Relaxed structures from a DFT study of Cl on O's site in amorphous In-Zn oxide (In:Zn = 2:1)

They can include metastable forms and reference structures, such as a clean host or a free molecule. Learned potentials proposed many of the starting structures, and made any amorphous part.

A periodic cell (ClIn48O95Zn24, charge +1), relaxed in r2SCAN:
168
Lattice="13.0218 0 0 0 13.0218 0 0 0 13.0218" pbc="T T T"
O 3.664 4.822 0.264
In 0.008 7.552 0.274
O 2.672 1.082 0.358
O 2.219 7.714 0.404
O 10.916 7.963 0.527
O 5.126 2.021 0.615
O 2.572 11.004 0.602
Zn 12.826 4.643 0.786
Zn 9.854 6.293 0.841
Zn 3.291 9.298 0.931
O 0.315 12.857 0.894
In 6.981 2.762 1.016
In 5.832 5.907 1.045
Zn 7.232 8.711 0.973
O 6.447 12.294 1.028
In 3.266 2.957 1.122
O 10.861 4.334 1.088
O 1.001 3.244 1.284
O 5.234 9.37 1.308
In 8.454 11.748 1.346
O 10.181 0.063 1.422
O 11.569 10.365 1.443
O 7.757 6.872 1.483
O 0.386 6.273 1.922
In 2.321 12.594 1.904
O 8.551 9.746 2.058
In 2.441 6.787 2.326
In 12.017 12.135 2.334
In 10.554 8.825 2.436
O 6.248 4.299 2.509
O 4.514 6.627 2.639
O 7.419 1.702 2.797
O 10.409 6.495 2.819
O 2.73 8.876 2.91
O 3.151 3.757 3.039
O 3.883 0.256 3.086
Zn 9.405 0.834 3.146
In 10.473 4.247 3.13
O 0.908 11.554 3.146
In 5.987 12.796 3.078
In 4.887 8.825 3.323
O 8.13 12.27 3.4
In 8.408 6.78 3.621
O 1.036 1.531 3.728
O 12.341 8.62 3.668
In 1.241 3.624 3.768
In 4.689 4.819 3.837
In 12.609 6.561 3.89
O 5.837 10.689 3.865
O 10.375 2.349 3.984
O 6.838 8.095 3.987
In 1.106 9.732 4.016
O 11.21 12.895 4.026
O 12.356 4.482 4.09
O 8.664 4.763 4.071
In 7.309 3.21 4.231
In 7.95 10.139 4.171
O 1.757 6.355 4.251
O 9.543 8.641 4.316
Zn 12.259 1.453 4.421
Zn 2.648 0.79 4.471
O 5.444 3.369 5.315
O 5.927 12.94 5.301
O 4.778 6.079 5.491
O 4.385 8.78 5.454
Cl 2.724 11.479 5.506
In 11.201 8.75 5.646
O 9.063 11.263 5.627
Zn 10.949 11.862 5.638
Zn 7.893 12.986 5.749
O 8.082 1.984 5.753
O 1.541 4.129 5.788
In 2.835 7.265 5.815
O 11.631 6.679 5.855
O 1.331 8.726 5.855
O 12.286 10.488 5.864
In 5.171 10.927 5.886
Zn 5.079 1.513 6.031
In 6.219 7.733 5.981
O 3.146 1.302 6.224
In 10.148 2.344 6.202
O 12.324 2.382 6.183
O 7.938 6.594 6.433
In 12.594 4.593 6.484
O 6.877 9.745 6.476
O 10.732 0.326 6.831
Zn 9.854 6.355 6.808
O 10.492 4.388 6.935
Zn 2.107 2.8 6.964
In 4.85 4.707 7.061
In 0.931 10.259 7.24
O 9.91 8.739 7.329
Zn 12.653 0.897 7.426
In 8.542 10.519 7.526
Zn 7.392 2.594 7.602
O 3.141 6.201 7.635
Zn 2.57 0.199 7.715
O 7.934 12.646 7.717
O 5.822 1.504 7.838
O 0.855 12.326 7.794
O 4.861 11.159 8.006
O 3.646 3.433 8.147
O 6.622 4.377 8.096
O 5.672 7.577 8.072
O 9.213 2.254 8.203
O 0.381 5.078 8.347
O 1.233 1.947 8.487
In 7.354 6.306 8.495
O 2.396 9.377 8.625
Zn 5.829 9.472 8.583
In 9.761 0.201 8.742
O 9.466 6.202 8.894
O 12.665 10.189 8.95
In 6.174 12.654 8.889
In 9.76 4.111 8.961
In 3.653 7.589 9.093
In 10.906 9.099 9.093
O 9.868 11.029 9.12
In 2.333 4.737 9.178
O 3.584 0.106 9.339
O 11.76 0.781 9.278
Zn 4.847 2.225 9.299
O 7.133 10.644 9.33
O 12.19 7.629 9.846
In 13.006 12.171 9.818
In 3.577 10.991 9.91
Zn 2.408 1.536 10.137
In 12.746 2.452 10.113
In 0.878 8.907 10.17
O 4.64 9.058 10.219
O 11.319 4.017 10.317
O 4.029 5.454 10.318
In 12.732 5.663 10.259
O 1.958 7.107 10.416
O 6.22 0.987 10.542
O 7.322 6.876 10.523
O 8.488 3.611 10.566
O 9.081 0.259 10.73
O 1.16 3.89 10.716
O 1.618 10.999 10.683
Zn 9.374 7.066 10.765
O 9.8 8.943 10.913
In 8.441 10.678 10.869
O 3.928 2.436 10.991
O 0.89 0.827 11.063
Zn 7.897 1.793 11.052
Zn 6.07 8.197 11.331
Zn 7.604 5.139 11.418
Zn 4.699 4.098 11.649
O 4.681 11.732 11.592
O 11.925 11.731 11.651
In 3.187 6.465 12.03
In 4.688 0.7 12.111
O 9.426 5.673 12.108
O 11.637 2.012 12.185
In 10.137 3.616 12.21
O 0.06 9.278 12.164
O 7.073 9.625 12.236
In 10.459 0.225 12.318
O 12.775 5.812 12.296
In 10.998 9.854 12.469
O 6.389 4.377 12.649
O 5.077 7.154 12.591
In 0.814 11.24 12.599
O 9.404 11.277 12.572
O 8.643 2.212 12.897
In 0.598 1.666 12.99
Zn 5.624 10.826 13.005

A periodic cell (ClIn48O95Zn24, charge +1), relaxed in HSE06:
168
Lattice="13.0218 0 0 0 13.0218 0 0 0 13.0218" pbc="T T T"
O 3.628 4.814 0.243
In 0.042 7.549 0.27
O 2.663 1.077 0.373
O 2.224 7.697 0.426
O 10.965 7.969 0.534
O 5.094 2.036 0.584
O 2.561 10.97 0.605
Zn 12.845 4.648 0.787
Zn 9.96 6.27 0.819
Zn 3.308 9.277 0.946
O 0.328 12.825 0.889
In 6.929 2.781 1.034
In 5.798 5.915 1.037
Zn 7.216 8.722 0.976
O 6.48 12.275 1.047
In 3.236 2.965 1.116
O 10.88 4.325 1.096
O 0.998 3.223 1.252
O 5.24 9.387 1.337
In 8.482 11.739 1.321
O 10.199 0.05 1.388
O 11.553 10.369 1.45
O 7.689 6.881 1.476
O 0.396 6.283 1.933
In 2.351 12.564 1.881
O 8.573 9.743 2.037
In 2.443 6.792 2.349
In 12.041 12.121 2.334
In 10.578 8.814 2.436
O 6.224 4.304 2.506
O 4.506 6.622 2.642
O 7.372 1.705 2.805
O 10.387 6.501 2.797
O 2.754 8.871 2.927
O 3.119 3.806 3.02
O 3.893 0.203 3.083
Zn 9.421 0.833 3.115
In 10.476 4.254 3.135
O 0.933 11.547 3.148
In 6.016 12.784 3.08
In 4.913 8.823 3.34
O 8.163 12.268 3.365
In 8.385 6.779 3.541
O 1.031 1.543 3.748
O 12.359 8.613 3.672
In 1.239 3.614 3.795
In 4.682 4.816 3.835
In 12.635 6.563 3.907
O 5.886 10.676 3.898
O 10.362 2.355 3.978
O 8.647 4.771 4.026
O 6.861 8.097 4.018
In 1.126 9.723 4.005
O 11.225 12.884 4.009
O 12.36 4.493 4.069
In 7.987 10.151 4.127
In 7.308 3.212 4.225
O 1.761 6.391 4.273
O 9.557 8.653 4.293
Zn 12.244 1.458 4.421
Zn 2.636 0.743 4.457
O 5.449 3.376 5.304
O 5.937 12.936 5.294
O 4.776 6.074 5.486
O 4.412 8.774 5.453
Cl 2.758 11.465 5.521
In 11.181 8.738 5.644
O 9.021 11.256 5.63
Zn 10.921 11.864 5.632
O 8.087 2.003 5.752
O 1.506 4.123 5.796
O 11.617 6.678 5.842
In 2.849 7.295 5.819
O 1.355 8.764 5.849
Zn 7.883 13.001 5.781
O 12.242 10.471 5.895
In 5.202 10.929 5.9
Zn 5.078 1.513 6.026
In 6.235 7.728 6.003
O 3.143 1.293 6.205
In 10.142 2.342 6.21
O 12.298 2.384 6.182
In 12.583 4.588 6.501
O 7.921 6.585 6.486
O 6.842 9.726 6.585
O 10.718 0.326 6.836
Zn 9.838 6.336 6.821
O 10.497 4.38 6.949
Zn 2.107 2.785 6.954
In 4.845 4.726 7.054
In 0.909 10.263 7.238
O 9.917 8.755 7.342
Zn 12.645 0.903 7.436
In 8.545 10.522 7.539
Zn 7.388 2.607 7.602
O 3.137 6.234 7.628
Zn 2.585 0.166 7.689
O 7.951 12.647 7.739
O 5.828 1.491 7.833
O 0.854 12.32 7.786
O 4.866 11.202 8.014
O 3.631 3.458 8.122
O 6.59 4.376 8.104
O 5.66 7.554 8.084
O 9.213 2.26 8.201
O 0.379 5.121 8.337
O 1.204 1.957 8.476
In 7.333 6.29 8.52
O 2.381 9.391 8.619
Zn 5.838 9.486 8.559
In 9.769 0.204 8.757
O 9.447 6.172 8.904
In 6.199 12.657 8.9
In 9.765 4.097 8.978
O 12.664 10.198 8.958
In 3.643 7.613 9.088
In 10.917 9.105 9.095
O 9.853 11.019 9.136
In 2.324 4.761 9.152
O 3.553 0.11 9.338
O 11.771 0.77 9.286
Zn 4.83 2.223 9.264
O 7.132 10.661 9.355
O 12.204 7.63 9.83
In 0.006 12.176 9.814
In 3.585 11.006 9.911
Zn 2.386 1.549 10.109
In 12.741 2.45 10.124
In 0.877 8.915 10.159
O 4.642 9.08 10.19
O 11.324 4.01 10.324
O 3.995 5.46 10.312
In 12.725 5.66 10.255
O 1.979 7.154 10.428
O 6.229 0.975 10.543
O 7.32 6.863 10.536
O 8.499 3.611 10.576
O 9.14 0.329 10.743
O 1.149 3.907 10.67
O 1.626 11.007 10.676
Zn 9.369 7.044 10.76
O 9.828 8.919 10.919
In 8.441 10.596 10.875
O 3.924 2.433 10.958
O 0.881 0.845 11.066
Zn 7.9 1.795 11.087
Zn 6.043 8.183 11.324
Zn 7.616 5.126 11.452
Zn 4.667 4.103 11.643
O 11.951 11.716 11.647
O 4.65 11.755 11.613
In 3.17 6.463 12.027
In 4.672 0.724 12.077
O 9.444 5.658 12.118
O 11.634 2.004 12.199
In 10.128 3.594 12.228
O 0.07 9.274 12.162
O 7.055 9.614 12.231
In 10.506 0.191 12.297
O 12.802 5.822 12.289
In 11.018 9.849 12.474
O 9.414 11.259 12.538
O 5.037 7.169 12.597
In 0.831 11.223 12.586
O 6.354 4.397 12.651
O 8.595 2.278 12.937
In 0.592 1.636 13.001
Zn 5.633 10.846 13.004

A periodic cell (ClIn48O95Zn24, charge -1), relaxed in r2SCAN:
168
Lattice="13.0218 0 0 0 13.0218 0 0 0 13.0218" pbc="T T T"
In 0.512 1.641 0.028
O 2.617 1.297 0.24
O 3.713 4.841 0.17
In 0.008 7.478 0.261
O 2.182 7.689 0.48
O 10.912 7.901 0.462
O 5.136 2.045 0.739
Zn 9.755 6.3 0.813
O 6.384 12.361 0.849
Zn 12.755 4.659 0.86
Zn 7.142 8.723 0.95
O 2.507 11.016 0.866
In 5.722 5.997 1.028
Zn 3.275 9.258 0.965
O 0.397 12.794 1.025
In 6.958 2.912 1.074
In 3.309 3.063 1.125
O 10.82 4.368 1.096
In 8.407 11.754 1.135
O 5.208 9.401 1.339
O 11.608 10.293 1.329
O 10.224 13.005 1.34
O 0.885 3.223 1.385
O 7.672 6.906 1.446
In 2.421 12.867 1.807
O 8.543 9.765 1.912
O 0.36 6.28 1.992
In 11.963 12.031 2.339
In 10.502 8.781 2.368
O 6.198 4.391 2.494
In 2.374 6.809 2.532
O 4.46 6.702 2.651
O 7.244 1.72 2.812
O 10.254 6.541 2.763
O 2.975 4.088 2.937
O 2.658 8.929 2.904
O 3.993 0.448 2.966
Zn 9.407 0.836 3.017
In 6.036 12.902 3.019
In 10.37 4.338 3.147
O 8.145 12.275 3.153
In 4.776 8.903 3.394
O 1.304 1.282 3.533
In 1.08 3.413 3.609
In 8.275 6.856 3.602
O 12.175 8.624 3.678
In 0.905 9.982 3.683
O 5.811 10.773 3.836
O 9.797 2.497 3.892
In 4.656 4.858 3.857
O 12.288 4.516 4.018
In 12.624 6.607 3.993
O 6.754 8.216 3.984
In 7.889 10.22 4.006
O 11.192 13.009 3.957
O 8.566 4.897 4.134
O 9.423 8.709 4.249
In 7.354 3.222 4.25
Zn 2.885 0.734 4.549
O 1.666 6.686 4.516
Zn 12.819 0.805 4.719
Cl 2.878 11.465 5.056
O 5.408 3.367 5.279
O 5.936 12.989 5.295
O 5.012 6.082 5.45
O 4.298 8.842 5.529
Zn 10.701 11.959 5.529
O 1.477 4.023 5.582
In 11.029 8.73 5.634
O 8.805 11.35 5.555
O 1.037 9.221 5.668
Zn 7.827 0.069 5.891
O 7.958 2.051 5.874
O 12.222 2.37 5.887
O 11.567 6.694 5.883
In 5.159 11.027 5.899
In 6.164 7.77 5.995
Zn 5.193 1.575 6.115
In 10.092 2.35 6.053
In 2.489 7.787 6.181
O 0.479 12.736 6.163
O 3.271 1.288 6.29
O 11.653 10.52 6.293
In 12.597 4.462 6.41
O 7.932 6.652 6.439
O 6.71 9.766 6.615
O 10.552 0.397 6.763
Zn 2.165 2.822 6.824
Zn 9.812 6.271 6.766
O 10.52 4.353 6.9
In 4.852 4.776 7.021
In 0.64 10.786 6.959
Zn 12.549 0.939 7.311
O 9.714 8.713 7.376
O 3.136 6.111 7.544
In 8.48 10.522 7.499
Zn 7.423 2.694 7.737
O 7.955 12.642 7.794
Zn 2.478 0.423 7.858
O 5.905 1.52 7.954
O 3.624 3.446 8.065
O 6.589 4.426 8.132
O 5.663 7.545 8.095
O 4.792 11.319 8.052
O 1.097 1.915 8.189
O 9.259 2.275 8.198
O 2.266 8.726 8.197
O 0.349 4.881 8.386
O 1.794 11.78 8.439
In 7.379 6.333 8.481
Zn 5.685 9.519 8.528
In 9.83 0.213 8.739
O 9.492 6.117 8.877
In 10.933 9.237 8.949
O 12.711 10.281 8.912
In 9.885 4.059 8.974
In 6.226 12.661 8.956
In 2.346 4.73 9.142
In 3.712 7.444 9.094
O 9.8 11.062 9.14
O 11.93 0.616 9.193
Zn 4.637 2.189 9.187
O 7.076 10.585 9.306
O 3.614 0.452 9.522
O 12.155 7.655 9.644
In 12.934 2.383 9.941
In 0.934 8.837 9.911
In 3.49 11.264 9.854
In 0.225 12.117 9.908
O 4.509 9.111 10.135
In 12.698 5.756 10.202
O 11.484 3.944 10.319
O 4.038 5.531 10.282
O 1.796 6.913 10.396
O 7.344 6.922 10.514
O 8.56 3.64 10.582
O 9.437 0.604 10.718
O 1.579 3.472 10.677
Zn 9.439 7.049 10.662
O 6.619 0.585 10.764
Zn 2.629 1.698 10.832
O 9.838 8.91 10.813
In 8.383 10.504 10.816
O 1.737 10.682 10.843
O 0.934 0.782 11.098
Zn 8.013 1.836 11.102
O 4.436 2.456 11.082
Zn 5.965 8.208 11.231
Zn 7.685 5.187 11.411
Zn 4.839 4.238 11.575
O 12.068 11.666 11.704
O 4.519 11.781 11.666
O 9.529 5.688 12.042
In 3.066 6.465 12.037
O 0.023 9.131 12.058
In 5.135 0.658 12.227
In 10.178 3.589 12.219
O 6.989 9.606 12.2
In 10.633 0.142 12.275
O 11.661 2.011 12.256
O 12.962 5.698 12.254
In 11.011 9.777 12.369
O 9.421 11.27 12.404
O 4.959 7.233 12.54
O 6.449 4.517 12.668
In 0.832 11.008 12.719
O 8.605 2.33 12.992
Zn 5.507 10.776 12.956

A periodic cell (ClIn48O95Zn24, charge -1), relaxed in HSE06:
168
Lattice="13.0218 0 0 0 13.0218 0 0 0 13.0218" pbc="T T T"
In 0.479 1.646 0.047
O 2.578 1.32 0.242
O 3.671 4.832 0.159
In 0.029 7.489 0.256
O 2.187 7.707 0.483
O 10.945 7.902 0.474
O 5.109 2.033 0.708
Zn 9.806 6.289 0.801
O 2.509 11.034 0.817
Zn 12.759 4.687 0.881
O 6.428 12.352 0.858
In 5.696 5.99 1.024
Zn 7.125 8.741 0.954
Zn 3.278 9.284 0.971
O 0.399 12.788 1.015
In 6.913 2.909 1.085
In 3.297 3.064 1.122
O 10.824 4.37 1.112
In 8.44 11.747 1.154
O 5.202 9.424 1.347
O 10.245 12.987 1.332
O 0.869 3.23 1.39
O 7.612 6.916 1.438
O 11.53 10.296 1.356
In 2.428 12.863 1.767
O 8.536 9.764 1.922
O 0.379 6.314 2.006
In 10.506 8.757 2.383
In 12.009 11.996 2.35
O 6.17 4.401 2.475
In 2.368 6.889 2.541
O 4.429 6.688 2.649
O 10.201 6.542 2.742
O 7.171 1.735 2.825
O 2.675 8.976 2.915
O 3.989 0.365 2.951
Zn 9.477 0.821 3.018
O 3.013 3.968 2.977
In 6.051 12.889 3.016
In 10.361 4.348 3.158
O 8.163 12.292 3.16
In 4.793 8.914 3.401
O 1.294 1.29 3.534
In 8.236 6.846 3.545
In 1.076 3.409 3.601
O 12.182 8.596 3.686
In 0.893 9.997 3.708
O 9.783 2.506 3.89
In 4.651 4.85 3.852
O 5.84 10.766 3.853
O 11.208 12.988 3.939
O 12.285 4.532 3.992
In 12.669 6.604 4.029
O 6.755 8.21 4.002
In 7.906 10.22 3.997
O 8.536 4.897 4.104
O 9.418 8.703 4.239
In 7.354 3.211 4.256
Zn 2.879 0.707 4.523
O 1.697 6.708 4.524
Zn 12.817 0.803 4.715
Cl 2.905 11.458 5.113
O 5.424 3.366 5.281
O 5.939 12.979 5.299
O 5.05 6.063 5.437
O 4.318 8.829 5.526
Zn 10.688 11.959 5.529
O 1.437 4.029 5.569
In 11.005 8.717 5.626
O 8.797 11.329 5.562
O 1.074 9.239 5.675
Zn 7.824 0.063 5.895
O 7.968 2.052 5.877
O 12.194 2.373 5.871
O 11.557 6.697 5.878
In 5.184 11.026 5.908
In 6.176 7.764 6.008
Zn 5.187 1.569 6.113
In 10.082 2.351 6.06
In 2.512 7.806 6.19
O 11.676 10.506 6.211
O 0.477 12.74 6.165
O 3.261 1.296 6.261
In 12.59 4.439 6.429
O 7.936 6.662 6.483
O 6.701 9.765 6.651
O 10.541 0.398 6.764
Zn 2.182 2.837 6.791
Zn 9.813 6.254 6.786
O 10.531 4.34 6.919
In 0.621 10.793 6.946
In 4.873 4.781 7.011
Zn 12.531 0.946 7.294
O 9.743 8.737 7.388
O 3.163 6.121 7.536
In 8.487 10.515 7.507
Zn 7.42 2.685 7.74
Zn 2.428 0.431 7.821
O 7.979 12.633 7.797
O 5.906 1.498 7.954
O 3.629 3.46 8.037
O 1.069 1.948 8.149
O 6.587 4.424 8.133
O 5.672 7.537 8.101
O 4.809 11.344 8.082
O 9.263 2.278 8.209
O 2.276 8.704 8.2
O 0.367 4.922 8.377
O 1.769 11.783 8.427
In 7.374 6.319 8.495
Zn 5.693 9.526 8.55
In 9.837 0.211 8.745
O 9.486 6.091 8.889
O 12.706 10.279 8.898
In 9.9 4.047 8.998
In 10.94 9.229 8.973
In 6.268 12.652 8.954
In 2.358 4.74 9.113
In 3.724 7.442 9.096
O 9.808 11.052 9.141
O 11.935 0.617 9.181
Zn 4.606 2.163 9.158
O 7.103 10.587 9.317
O 3.537 0.477 9.513
O 12.173 7.658 9.661
In 3.482 11.313 9.842
In 12.949 2.391 9.91
In 0.944 8.842 9.889
In 0.215 12.121 9.895
O 4.517 9.097 10.132
In 12.726 5.758 10.209
O 11.515 3.936 10.312
O 4.013 5.542 10.279
O 1.798 6.941 10.417
O 7.345 6.894 10.52
O 1.576 3.493 10.632
O 8.597 3.626 10.606
O 6.616 0.608 10.74
O 9.452 0.579 10.725
Zn 9.425 7.037 10.668
Zn 2.6 1.719 10.837
O 9.855 8.9 10.831
In 8.402 10.48 10.824
O 1.736 10.692 10.812
O 0.889 0.811 11.102
Zn 8.04 1.818 11.131
O 4.423 2.453 11.058
Zn 5.961 8.189 11.239
Zn 7.691 5.16 11.438
Zn 4.804 4.235 11.573
O 4.527 11.809 11.65
O 12.074 11.664 11.697
O 9.533 5.673 12.05
In 3.059 6.474 12.041
O 0.027 9.155 12.084
In 5.136 0.681 12.184
In 10.169 3.577 12.25
O 6.988 9.6 12.189
In 10.645 0.12 12.279
O 11.622 2.003 12.313
O 12.964 5.715 12.26
In 11.019 9.774 12.393
O 9.424 11.253 12.407
O 4.942 7.223 12.546
O 6.416 4.511 12.665
In 0.845 11.023 12.682
Zn 5.54 10.806 12.945
O 8.57 2.361 13.018

A periodic cell (In48O96Zn24), relaxed in r2SCAN:
168
Lattice="13.0218 0 0 0 13.0218 0 0 0 13.0218" pbc="T T T"
O 3.705 4.802 0.157
In 0.024 7.471 0.251
O 2.589 1.191 0.393
O 2.186 7.622 0.484
O 10.919 7.907 0.492
O 5.057 1.986 0.836
Zn 12.739 4.653 0.84
Zn 9.79 6.289 0.818
O 2.479 10.951 0.776
O 0.251 12.788 0.817
Zn 7.188 8.707 0.926
Zn 3.277 9.221 0.905
O 6.291 12.34 0.871
In 5.75 5.98 1.013
In 6.903 2.856 1.085
In 3.219 3.055 1.115
O 10.807 4.366 1.101
In 8.334 11.769 1.126
O 10.123 0.008 1.312
O 0.909 3.247 1.331
O 5.233 9.343 1.303
O 11.659 10.312 1.344
O 7.72 6.888 1.439
O 8.554 9.775 1.901
In 2.207 12.704 1.943
O 0.353 6.265 1.996
In 11.916 12.124 2.252
In 10.536 8.827 2.372
O 6.223 4.379 2.49
In 2.394 6.696 2.53
O 4.5 6.689 2.641
O 7.139 1.665 2.846
O 10.335 6.545 2.808
O 2.736 8.861 2.836
O 2.921 4.275 2.893
Zn 9.31 0.808 3.021
In 10.371 4.302 3.149
In 5.878 12.84 3.056
O 0.786 11.648 3.21
O 8.048 12.25 3.157
In 4.824 8.838 3.346
O 3.735 12.907 3.33
O 1.226 1.372 3.514
In 1.087 3.439 3.602
In 8.32 6.85 3.586
O 12.25 8.675 3.685
In 1.068 9.714 3.744
In 4.689 4.848 3.846
O 5.769 10.723 3.848
O 9.745 2.476 3.885
In 12.538 6.601 3.948
O 11.098 12.996 3.911
O 12.284 4.504 4.037
O 6.799 8.201 3.982
In 7.88 10.221 3.993
O 8.576 4.891 4.132
In 7.372 3.196 4.242
O 9.45 8.733 4.219
O 1.582 6.894 4.519
Zn 12.701 0.829 4.598
Zn 2.393 0.303 4.765
O 5.403 3.352 5.266
O 5.886 12.913 5.334
O 5.007 6.101 5.439
O 4.346 8.89 5.507
Zn 10.662 11.928 5.485
O 1.515 4.052 5.575
In 10.982 8.753 5.65
O 8.796 11.339 5.561
O 1.638 9.611 5.683
Zn 7.774 0.038 5.89
O 7.961 2.003 5.859
O 12.225 2.351 5.851
O 11.549 6.738 5.865
O 11.868 10.538 5.946
In 5.125 10.955 5.89
In 6.208 7.762 5.993
O 0.744 12.815 5.957
Zn 5.13 1.537 6.066
In 10.101 2.302 6.05
In 2.57 7.79 6.215
O 3.252 1.152 6.25
In 12.625 4.429 6.403
O 7.973 6.661 6.445
O 6.725 9.752 6.628
Zn 2.233 2.768 6.722
Zn 9.83 6.208 6.736
O 10.664 0.341 6.755
O 10.549 4.329 6.88
In 0.671 10.895 6.92
In 4.875 4.761 7.002
Zn 12.664 0.931 7.222
O 9.751 8.823 7.371
O 3.165 6.083 7.532
In 8.453 10.556 7.527
Zn 7.43 2.65 7.713
O 7.957 12.666 7.807
Zn 2.572 0.475 7.942
O 5.886 1.513 7.923
O 3.65 3.398 8.025
O 4.755 11.281 8.002
O 1.136 1.933 8.142
O 6.613 4.399 8.105
O 5.677 7.519 8.085
O 9.287 2.257 8.157
O 2.295 8.668 8.21
O 0.355 4.874 8.367
O 1.792 11.838 8.426
In 7.393 6.305 8.479
Zn 5.693 9.497 8.526
In 9.866 0.212 8.727
O 12.709 10.274 8.794
O 9.508 6.105 8.863
In 9.894 4.042 8.964
In 10.926 9.238 9.006
In 6.188 12.671 8.959
O 11.98 0.61 9.113
In 2.349 4.68 9.088
In 3.734 7.392 9.118
Zn 4.701 2.217 9.219
O 9.796 11.068 9.161
O 7.043 10.618 9.316
O 3.713 0.414 9.54
O 12.156 7.645 9.614
In 3.491 11.212 9.85
In 12.942 2.373 9.9
In 0.926 8.81 9.866
In 0.211 12.095 9.877
O 4.522 9.084 10.127
In 12.709 5.745 10.189
O 11.499 3.931 10.295
O 4.028 5.482 10.259
O 1.786 6.883 10.388
O 7.344 6.879 10.515
O 1.59 3.45 10.649
O 8.572 3.609 10.57
O 9.459 0.619 10.701
Zn 9.431 7.022 10.666
O 6.587 0.578 10.793
Zn 2.643 1.682 10.784
O 9.813 8.892 10.829
In 8.369 10.513 10.82
O 1.708 10.643 10.779
O 0.963 0.773 11.048
Zn 8 1.807 11.117
O 4.422 2.43 11.115
Zn 5.974 8.176 11.233
Zn 7.693 5.143 11.421
Zn 4.833 4.224 11.577
O 12.014 11.615 11.607
O 4.521 11.737 11.642
O 9.536 5.664 12.046
In 3.046 6.414 12.024
O 13.016 9.107 12.03
O 11.664 2.002 12.238
In 10.172 3.559 12.216
O 12.935 5.695 12.244
O 6.99 9.586 12.187
In 10.643 0.124 12.264
In 5.085 0.613 12.276
In 10.993 9.77 12.387
O 9.401 11.261 12.42
O 4.955 7.177 12.511
O 6.441 4.474 12.668
In 0.801 10.996 12.663
Zn 5.476 10.73 12.942
In 0.545 1.643 13
O 8.568 2.328 13.002
